Relaxed structures from a DFT study of SiHCl3 adsorbed on Ru/Si-terminated CsCl-type RuSi(110)

They can include metastable forms and reference structures, such as a clean host or a free molecule. Learned potentials proposed many of the starting structures, and made any amorphous part.

A slab (Cl3HRu32Si33), relaxed in rev-vdW-DF2 with the first 32 atoms held:
69
Lattice="10.1525 0 0 -3.3842 9.5719 0 0 0 25" pbc="T T F"
Ru 0.846 1.196 6
Si 3.384 1.196 6
Ru 5.922 1.196 6
Si 8.46 1.196 6
Si 0 3.59 6
Ru 2.538 3.59 6
Si 5.076 3.59 6
Ru 7.614 3.59 6
Ru -0.846 5.982 6
Si 1.692 5.982 6
Ru 4.23 5.982 6
Si 6.768 5.982 6
Si -1.692 8.375 6
Ru 0.846 8.375 6
Si 3.384 8.375 6
Ru 5.922 8.375 6
Si 0 0 8.072
Ru 2.538 0 8.072
Si 5.076 0 8.072
Ru 7.614 0 8.072
Ru -0.846 2.393 8.072
Si 1.692 2.393 8.072
Ru 4.23 2.393 8.072
Si 6.768 2.393 8.072
Si -1.692 4.786 8.072
Ru 0.846 4.786 8.072
Si 3.384 4.786 8.072
Ru 5.922 4.786 8.072
Ru -2.538 7.179 8.072
Si 0 7.179 8.072
Ru 2.538 7.179 8.072
Si 5.076 7.179 8.072
Ru 0.839 1.198 10.088
Ru 5.928 1.196 10.086
Ru 2.535 3.595 10.088
Ru 7.595 3.606 10.111
Ru -0.868 5.995 10.111
Ru 4.253 5.969 10.109
Ru 0.849 8.37 10.086
Ru 5.943 8.359 10.109
Si 3.384 1.197 10.164
Si 8.462 1.197 10.18
Si 0.003 3.587 10.187
Si 5.074 3.588 10.191
Si 1.693 5.981 10.18
Si 6.77 5.981 10.211
Si -1.691 8.378 10.191
Si 3.38 8.379 10.183
Ru 2.551 0.017 12.113
Ru 4.219 2.376 12.113
Ru 9.298 2.394 12.127
Ru 0.842 4.794 12.127
Ru 2.542 7.171 12.124
Ru 4.239 9.571 12.124
Si 6.758 2.354 12.241
Si -1.675 4.774 12.218
Ru 5.912 4.778 12.193
Ru -2.534 7.191 12.193
Si 0.034 7.202 12.24
Si 5.058 7.192 12.2
Si 0.009 0.036 12.252
Si 1.684 2.399 12.289
Si 3.353 4.766 12.253
Si 1.7 9.567 12.29
Cl 5.907 4.542 15.001
Cl -2.306 7.276 14.997
H 4.935 7.288 15.169
Si 6.063 6.487 15.682
Cl 6.106 6.461 17.719

A slab (Cl3HRu32Si33), relaxed in rev-vdW-DF2 with the first 32 atoms held:
69
Lattice="10.1525 0 0 -3.3842 9.5719 0 0 0 25" pbc="T T F"
Ru 0.846 1.196 6
Si 3.384 1.196 6
Ru 5.922 1.196 6
Si 8.46 1.196 6
Si 0 3.59 6
Ru 2.538 3.59 6
Si 5.076 3.59 6
Ru 7.614 3.59 6
Ru -0.846 5.982 6
Si 1.692 5.982 6
Ru 4.23 5.982 6
Si 6.768 5.982 6
Si -1.692 8.375 6
Ru 0.846 8.375 6
Si 3.384 8.375 6
Ru 5.922 8.375 6
Si 0 0 8.072
Ru 2.538 0 8.072
Si 5.076 0 8.072
Ru 7.614 0 8.072
Ru -0.846 2.393 8.072
Si 1.692 2.393 8.072
Ru 4.23 2.393 8.072
Si 6.768 2.393 8.072
Si -1.692 4.786 8.072
Ru 0.846 4.786 8.072
Si 3.384 4.786 8.072
Ru 5.922 4.786 8.072
Ru -2.538 7.179 8.072
Si 0 7.179 8.072
Ru 2.538 7.179 8.072
Si 5.076 7.179 8.072
Ru 0.816 1.215 10.111
Ru 5.966 1.166 10.14
Ru 2.536 3.588 10.083
Ru 7.64 3.567 10.111
Ru -0.846 5.979 10.082
Ru 4.231 5.984 10.099
Ru 0.845 8.377 10.097
Ru 5.882 8.405 10.137
Si 3.37 1.202 10.176
Si 8.48 1.225 10.194
Si 0.012 3.607 10.195
Si 5.073 3.592 10.18
Si 1.692 5.983 10.154
Si 6.777 5.972 10.177
Si -1.689 8.373 10.18
Si 3.368 8.351 10.153
Ru 2.517 0.01 12.123
Ru 4.209 2.401 12.118
Ru 0.887 4.841 12.112
Ru 5.936 4.772 12.124
Ru -2.521 7.16 12.118
Ru 2.572 7.235 12.139
Si 5.004 0.031 12.216
Ru -0.833 2.416 12.207
Si 1.707 2.412 12.242
Si 6.721 2.391 12.241
Si -1.68 4.806 12.242
Si 5.128 7.128 12.221
Si -3.367 9.526 12.239
Ru 7.642 0.021 12.344
Si 3.407 4.799 12.303
Si 0.004 7.205 12.303
H 3.396 8.465 13.369
Si 7.995 0.513 14.608
Cl 9.252 2.292 14.787
Cl 6.36 1.044 15.772
Cl 5.66 8.715 15.762

A slab (Cl3HRu32Si33), relaxed in rev-vdW-DF2 with the first 32 atoms held:
69
Lattice="10.1525 0 0 -3.3842 9.5719 0 0 0 25" pbc="T T F"
Ru 0.846 1.196 6
Si 3.384 1.196 6
Ru 5.922 1.196 6
Si 8.46 1.196 6
Si 0 3.59 6
Ru 2.538 3.59 6
Si 5.076 3.59 6
Ru 7.614 3.59 6
Ru -0.846 5.982 6
Si 1.692 5.982 6
Ru 4.23 5.982 6
Si 6.768 5.982 6
Si -1.692 8.375 6
Ru 0.846 8.375 6
Si 3.384 8.375 6
Ru 5.922 8.375 6
Si 0 0 8.072
Ru 2.538 0 8.072
Si 5.076 0 8.072
Ru 7.614 0 8.072
Ru -0.846 2.393 8.072
Si 1.692 2.393 8.072
Ru 4.23 2.393 8.072
Si 6.768 2.393 8.072
Si -1.692 4.786 8.072
Ru 0.846 4.786 8.072
Si 3.384 4.786 8.072
Ru 5.922 4.786 8.072
Ru -2.538 7.179 8.072
Si 0 7.179 8.072
Ru 2.538 7.179 8.072
Si 5.076 7.179 8.072
Ru 0.849 1.192 10.088
Ru 5.938 1.183 10.105
Ru 2.543 3.588 10.087
Ru 7.608 3.59 10.088
Ru -0.849 5.987 10.088
Ru 4.216 5.995 10.105
Ru 0.863 8.366 10.105
Ru 5.905 8.385 10.106
Si 3.381 1.198 10.183
Si 8.461 1.198 10.189
Si 0 3.589 10.168
Si 5.077 3.589 10.181
Si 1.691 5.982 10.189
Si 6.771 5.981 10.185
Si -1.692 8.374 10.181
Si 3.385 8.375 10.201
Ru -0.836 2.406 12.116
Ru 4.238 2.391 12.124
Ru 0.837 4.772 12.116
Ru 5.915 4.788 12.127
Ru 7.609 7.185 12.127
Ru -0.842 9.565 12.125
Si 0.028 0.02 12.248
Si 5.064 0.008 12.216
Ru 7.618 0.009 12.175
Si 3.374 4.753 12.247
Ru 2.531 7.172 12.174
Si 5.089 7.17 12.225
Si 1.698 2.389 12.288
Si 6.778 2.425 12.256
Si 8.454 4.791 12.289
Si -0.027 7.159 12.256
Cl 7.831 0.096 15.116
Cl 2.517 6.93 15.12
Cl 4.602 0.325 15.975
Si 2.879 8.725 16.063
H 3.261 8.459 17.463

A slab (Cl3HRu32Si33), relaxed in rev-vdW-DF2 with the first 32 atoms held:
69
Lattice="10.1525 0 0 -3.3842 9.5719 0 0 0 25" pbc="T T F"
Ru 0.846 1.196 6
Si 3.384 1.196 6
Ru 5.922 1.196 6
Si 8.46 1.196 6
Si 0 3.59 6
Ru 2.538 3.59 6
Si 5.076 3.59 6
Ru 7.614 3.59 6
Ru -0.846 5.982 6
Si 1.692 5.982 6
Ru 4.23 5.982 6
Si 6.768 5.982 6
Si -1.692 8.375 6
Ru 0.846 8.375 6
Si 3.384 8.375 6
Ru 5.922 8.375 6
Si 0 0 8.072
Ru 2.538 0 8.072
Si 5.076 0 8.072
Ru 7.614 0 8.072
Ru -0.846 2.393 8.072
Si 1.692 2.393 8.072
Ru 4.23 2.393 8.072
Si 6.768 2.393 8.072
Si -1.692 4.786 8.072
Ru 0.846 4.786 8.072
Si 3.384 4.786 8.072
Ru 5.922 4.786 8.072
Ru -2.538 7.179 8.072
Si 0 7.179 8.072
Ru 2.538 7.179 8.072
Si 5.076 7.179 8.072
Ru 0.852 1.195 10.088
Ru 5.917 1.198 10.088
Ru 2.523 3.602 10.105
Ru 7.612 3.594 10.088
Ru -0.829 5.973 10.106
Ru 4.213 5.992 10.105
Ru 0.861 8.363 10.106
Ru 5.925 8.37 10.088
Si 3.383 1.196 10.181
Si 8.461 1.196 10.168
Si 0 3.588 10.189
Si 5.079 3.587 10.183
Si 1.691 5.983 10.201
Si 6.768 5.983 10.181
Si -1.695 8.377 10.185
Si 3.385 8.376 10.189
Ru 7.624 0.014 12.116
Ru 4.222 2.395 12.125
Ru 9.296 2.38 12.116
Ru 5.918 4.793 12.125
Ru -2.533 7.173 12.127
Ru -0.839 9.569 12.127
Si 5.086 0.033 12.247
Ru 0.842 4.777 12.174
Si 3.397 4.777 12.215
Si 8.433 4.766 12.248
Si -0.013 7.188 12.225
Ru 2.545 7.185 12.174
Si 1.683 2.361 12.256
Si 6.762 2.397 12.287
Si 5.103 7.198 12.256
Si -3.377 9.567 12.289
Cl 0.628 4.686 15.121
Cl 2.559 7.422 15.117
Cl 3.859 4.456 15.971
Si 2.199 5.628 16.063
H 1.821 5.896 17.464

A slab (Cl3HRu32Si33), relaxed in rev-vdW-DF2 with the first 32 atoms held:
69
Lattice="10.1525 0 0 -3.3842 9.5719 0 0 0 25" pbc="T T F"
Ru 0.846 1.196 6
Si 3.384 1.196 6
Ru 5.922 1.196 6
Si 8.46 1.196 6
Si 0 3.59 6
Ru 2.538 3.59 6
Si 5.076 3.59 6
Ru 7.614 3.59 6
Ru -0.846 5.982 6
Si 1.692 5.982 6
Ru 4.23 5.982 6
Si 6.768 5.982 6
Si -1.692 8.375 6
Ru 0.846 8.375 6
Si 3.384 8.375 6
Ru 5.922 8.375 6
Si 0 0 8.072
Ru 2.538 0 8.072
Si 5.076 0 8.072
Ru 7.614 0 8.072
Ru -0.846 2.393 8.072
Si 1.692 2.393 8.072
Ru 4.23 2.393 8.072
Si 6.768 2.393 8.072
Si -1.692 4.786 8.072
Ru 0.846 4.786 8.072
Si 3.384 4.786 8.072
Ru 5.922 4.786 8.072
Ru -2.538 7.179 8.072
Si 0 7.179 8.072
Ru 2.538 7.179 8.072
Si 5.076 7.179 8.072
Ru 0.849 1.198 10.082
Ru 5.896 1.22 10.112
Ru 2.569 3.573 10.112
Ru 7.573 3.619 10.138
Ru -0.846 5.982 10.098
Ru 4.273 5.952 10.139
Ru 0.847 8.378 10.082
Ru 5.921 8.376 10.097
Si 3.373 1.181 10.195
Si 8.464 1.194 10.18
Si 0.013 3.585 10.177
Si 5.057 3.562 10.193
Si 1.689 5.985 10.18
Si 6.786 6.007 10.153
Si -1.692 8.376 10.154
Si 3.376 8.387 10.176
Ru 7.599 0.015 12.123
Ru -0.822 2.384 12.117
Ru 0.864 4.777 12.124
Ru 7.578 7.13 12.137
Ru 2.523 7.197 12.118
Ru -0.884 9.517 12.112
Si 1.678 2.374 12.243
Ru 4.216 2.375 12.207
Si 6.817 2.394 12.239
Si -1.625 4.755 12.219
Si 3.369 4.832 12.239
Si 5.024 7.234 12.218
Si 1.679 9.552 12.243
Ru 5.908 4.76 12.345
Si -0.003 7.153 12.304
Si 6.746 9.561 12.303
H 6.716 5.923 13.372
Si 5.561 4.269 14.61
Cl 4.304 2.49 14.789
Cl 7.202 3.743 15.769
Cl 4.514 5.639 15.767
